Relaxed crystal structures

La4N2S3 (Pnnm), relaxed in r2SCAN+rVV10:
{"group": "Pnnm", "cell": {"a": 6.512, "b": 15.736, "c": 4.092}, "sites": [["La", "4g", 0.2352, 0.1564, 0.5], ["La", "4g", 0.2235, 0.9348, 0], ["N", "4g", 0.1311, 0.0841, 0], ["S", "2c", 0.5, 0, 0.5], ["S", "4g", 0.7716, 0.2003, 0.5]]}

La3WN5 (I4/mcm), relaxed in r2SCAN+rVV10:
{"group": "I4/mcm", "cell": {"a": 6.92, "c": 11.755}, "sites": [["La", "4a", 0, 0, 0.25], ["La", "8h", 0.1779, 0.6779, 0], ["W", "4b", 0, 0.5, 0.25], ["N", "4c", 0, 0, 0], ["N", "16l", 0.1499, 0.6499, 0.6536]]}

Cs3(NO3)I2 (P321), relaxed in r2SCAN+rVV10:
{"group": "P321", "cell": {"a": 6.506, "c": 7.852}, "sites": [["Cs", "1b", 0, 0, 0.5], ["Cs", "2d", "1/3", "2/3", 0.1631], ["I", "2d", "1/3", "2/3", 0.6594], ["N", "1a", 0, 0, 0], ["O", "3e", 0.1925, 0, 0]]}

Cs3(NO3)I2 (P21/m), relaxed in r2SCAN+rVV10:
{"group": "P2_1/m", "cell": {"a": 7.75, "b": 6.415, "c": 11.191, "beta": 94.74}, "sites": [["Cs", "2e", 0.0233, 0.25, 0.2437], ["Cs", "2e", 0.3571, 0.25, 0.9036], ["Cs", "2e", 0.6644, 0.25, 0.5539], ["N", "2e", 0.5075, 0.25, 0.2468], ["I", "2e", 0.1623, 0.25, 0.5846], ["I", "2e", 0.8459, 0.25, 0.9063], ["O", "2e", 0.6033, 0.25, 0.161], ["O", "4f", 0.46, 0.0809, 0.2892]]}

Ba3WO3N2 (I4cm), relaxed in r2SCAN+rVV10:
{"group": "I4cm", "cell": {"a": 7.337, "c": 12.203}, "sites": [["Ba", "4a", 0, 0, 0.25], ["Ba", "8c", 0.1803, 0.6803, -0.0088], ["W", "4b", 0.5, 0, 0.2387], ["O", "4a", 0, 0, -0.0313], ["N", "8c", 0.1391, 0.6391, 0.6498], ["O", "8c", 0.1412, 0.6412, 0.3315]]}

Ba3ReN4I (I4/mcm), relaxed in r2SCAN:
{"group": "I4/mcm", "cell": {"a": 8.133, "c": 12.574}, "sites": [["Ba", "4a", 0, 0, 0.25], ["Ba", "8h", 0.1398, 0.6398, 0], ["Re", "4b", 0, 0.5, 0.25], ["N", "16l", 0.1253, 0.6253, 0.3409], ["I", "4c", 0, 0, 0]]}

Ba3ReN4I (P21/m), relaxed in r2SCAN+rVV10:
{"group": "P2_1/m", "cell": {"a": 8.041, "b": 5.953, "c": 9.741, "beta": 114.38}, "sites": [["Ba", "2e", 0.17, 0.25, 0.044], ["Ba", "2e", 0.3258, 0.25, 0.4715], ["Ba", "2e", 0.8178, 0.25, 0.29], ["Re", "2e", 0.9108, 0.25, 0.6675], ["N", "2e", 0.076, 0.25, 0.5876], ["N", "2e", 0.685, 0.25, 0.5101], ["N", "4f", 0.0523, 0.5032, 0.2135], ["I", "2e", 0.5384, 0.25, 0.8752]]}

Ba3BN2I3 (Pmm2), relaxed in r2SCAN:
{"group": "Pmm2", "cell": {"a": 11.453, "b": 4.15, "c": 7.765}, "sites": [["B", "1a", 0, 0, 0], ["N", "2e", 0.1161, 0, -0.0195], ["Ba", "1b", 0, 0.5, 0.7261], ["Ba", "2f", 0.2291, 0.5, 0.1216], ["I", "1d", 0.5, 0.5, 0.9653], ["I", "2e", 0.1955, 0, 0.4905]]}

Ba3BN2I3 (P21/m), relaxed in r2SCAN+rVV10:
{"group": "P2_1/m", "cell": {"a": 10.293, "b": 4.562, "c": 13.934, "beta": 102}, "sites": [["Ba", "2e", 0.888, 0.25, 0.1258], ["Ba", "2e", 0.8749, 0.25, 0.6325], ["Ba", "2e", 0.3509, 0.25, 0.1184], ["B", "2e", 0.8781, 0.25, 0.8767], ["N", "2e", 0.7864, 0.25, 0.9327], ["N", "2e", 0.9696, 0.25, 0.8206], ["I", "2e", 0.8716, 0.25, 0.3775], ["I", "2e", 0.3793, 0.25, 0.8681], ["I", "2e", 0.3741, 0.25, 0.3693]]}

Ba3MoO3N2 (I4cm), relaxed in r2SCAN+rVV10:
{"group": "I4cm", "cell": {"a": 7.315, "c": 12.175}, "sites": [["Ba", "4a", 0, 0, 0.25], ["Ba", "8c", 0.1789, 0.6789, 0.9891], ["Mo", "4b", 0.5, 0, 0.2372], ["O", "4a", 0, 0, 0.9702], ["N", "8c", 0.138, 0.638, 0.6493], ["O", "8c", 0.1414, 0.6414, 0.3316]]}

Ba3MoO3N2 (Fmm2), relaxed in r2SCAN+rVV10:
{"group": "Fmm2", "cell": {"a": 10.479, "b": 10.238, "c": 12.144}, "sites": [["Ba", "8b", 0.25, 0.25, 0.26], ["Ba", "8d", 0.1823, 0, 0.0008], ["Ba", "8c", 0, 0.1766, 0.5002], ["Mo", "4a", 0, 0, 0.2508], ["Mo", "4a", 0, 0, 0.749], ["O", "8b", 0.25, 0.25, 0.9849], ["N", "8d", 0.1352, 0, 0.3396], ["N", "8d", 0.1359, 0, 0.6606], ["O", "8c", 0, 0.1447, 0.1576], ["O", "8c", 0, 0.1442, 0.8424]]}

Ba3WO3N2 (Cc), relaxed in r2SCAN+rVV10:
{"group": "Ia", "cell": {"a": 7.359, "b": 7.347, "c": 12.145, "beta": 90.16}, "sites": [["Ba", "4a", 0.012, 0.2514, 0.25], ["Ba", "4a", 0.2053, 0.931, 0.9905], ["Ba", "4a", 0.8427, 0.5677, 0.9904], ["W", "4a", 0.026, 0.7505, 0.2398], ["O", "4a", 0.0256, 0.2448, 0.9756], ["N", "4a", 0.1695, 0.8966, 0.3212], ["N", "4a", 0.1708, 0.6038, 0.1597], ["O", "4a", 0.8928, 0.6163, 0.341], ["O", "4a", 0.8934, 0.8853, 0.1379]]}
